Relaxed structures: In0.25Ga0.75N/In0.125Ga0.875N on GaN(10−10)

Each layer is strained to the substrate's lattice, and an alloy is one quasirandom cell.

A superlattice of the two layers (Ga52In12N64), relaxed in r2SCAN:
128
Lattice="10.362 0 0 0 6.364 0 0 0 22.8568" pbc="T T T"
N 5.809 4.867 0.812
N 5.817 1.49 0.85
Ga 3.879 1.573 0.949
N 0.614 1.684 0.916
N 0.614 4.672 0.912
Ga 3.878 4.786 0.941
Ga 9.062 1.599 0.972
Ga 9.064 4.756 0.967
Ga 6.508 6.34 1.848
Ga 1.292 3.18 1.923
N 3.265 3.18 1.944
In 6.438 3.194 1.909
N 3.333 6.36 1.852
N 8.476 6.358 1.947
N 8.549 3.179 1.984
In 1.245 6.359 1.96
N 6.002 6.259 3.716
N 0.709 3.185 3.823
Ga 9.136 3.187 3.849
Ga 3.785 3.195 3.874
N 5.701 3.29 3.865
In 3.899 6.341 3.853
Ga 9.051 6.343 3.863
N 0.625 6.352 3.961
Ga 1.251 1.589 4.841
In 6.494 1.613 4.822
N 8.598 1.601 4.839
N 8.446 4.744 4.833
Ga 6.499 4.751 4.801
N 3.19 1.664 4.898
N 3.164 4.693 4.915
Ga 1.25 4.766 4.851
N 5.831 4.696 6.634
N 0.645 1.49 6.669
Ga 3.841 1.599 6.729
Ga 9.097 1.57 6.731
Ga 3.886 4.764 6.705
Ga 9.049 4.784 6.713
N 0.599 4.877 6.657
N 5.757 1.672 6.771
N 3.317 3.197 7.61
In 1.233 3.195 7.712
Ga 6.503 3.181 7.671
N 8.474 3.176 7.698
Ga 1.291 6.356 7.688
N 3.259 6.351 7.728
N 8.55 6.362 7.74
In 6.437 6.355 7.787
N 5.994 3.108 9.537
N 0.708 0.004 9.587
Ga 9.133 0.008 9.61
In 3.887 3.17 9.608
Ga 9.042 3.17 9.619
Ga 3.772 0.015 9.662
N 5.691 0.105 9.744
N 0.618 3.177 9.715
Ga 1.241 1.593 10.609
Ga 6.495 1.599 10.62
N 8.436 1.568 10.581
Ga 1.244 4.771 10.608
N 8.585 4.79 10.593
N 3.161 1.525 10.684
N 3.19 4.844 10.68
In 6.484 4.789 10.692
N 0.566 1.705 12.407
N 0.615 4.671 12.427
Ga 3.908 1.609 12.468
N 5.87 1.621 12.493
Ga 9.013 1.617 12.464
Ga 9.064 4.749 12.489
Ga 3.865 4.765 12.507
N 5.797 4.769 12.683
N 3.335 0.022 13.34
In 1.24 0.02 13.437
N 8.461 0.001 13.435
Ga 1.279 3.176 13.43
Ga 6.501 0.025 13.475
N 3.24 3.171 13.466
Ga 6.455 3.175 13.525
N 8.398 3.185 13.46
In 3.91 0.004 15.341
Ga 9.017 0.003 15.345
N 0.645 3.181 15.297
Ga 3.846 3.179 15.349
Ga 9.063 3.182 15.314
N 0.597 0.002 15.431
N 6.02 0.017 15.351
N 5.81 3.172 15.365
Ga 1.237 1.6 16.297
Ga 6.505 1.616 16.308
N 8.438 1.613 16.287
N 3.178 4.684 16.349
Ga 1.239 4.765 16.291
Ga 6.5 4.756 16.286
N 8.434 4.754 16.281
N 3.174 1.681 16.357
N 0.584 1.489 18.099
Ga 3.903 1.585 18.146
N 5.858 1.589 18.144
Ga 3.905 4.78 18.142
N 5.861 4.776 18.133
Ga 9.026 4.794 18.149
N 0.583 4.875 18.094
Ga 9.029 1.57 18.153
N 3.354 3.183 19.014
Ga 6.46 0.001 19.089
N 8.4 -0.001 19.129
In 1.254 3.183 19.114
Ga 6.507 3.182 19.08
N 8.464 3.182 19.112
Ga 1.28 6.363 19.094
N 3.247 6.363 19.112
N 5.816 0 20.923
In 3.925 3.181 21.017
N 6.033 3.178 20.962
Ga 9.02 3.179 21.016
N 0.646 6.363 20.962
Ga 3.855 6.363 20.993
Ga 9.066 6.363 20.98
N 0.599 3.179 21.106
Ga 6.506 1.547 21.898
Ga 6.509 4.812 21.88
N 3.177 1.494 22.007
Ga 1.245 1.577 21.961
N 8.442 1.568 21.964
Ga 1.242 4.783 21.957
N 8.443 4.792 21.959
N 3.172 4.867 22.003
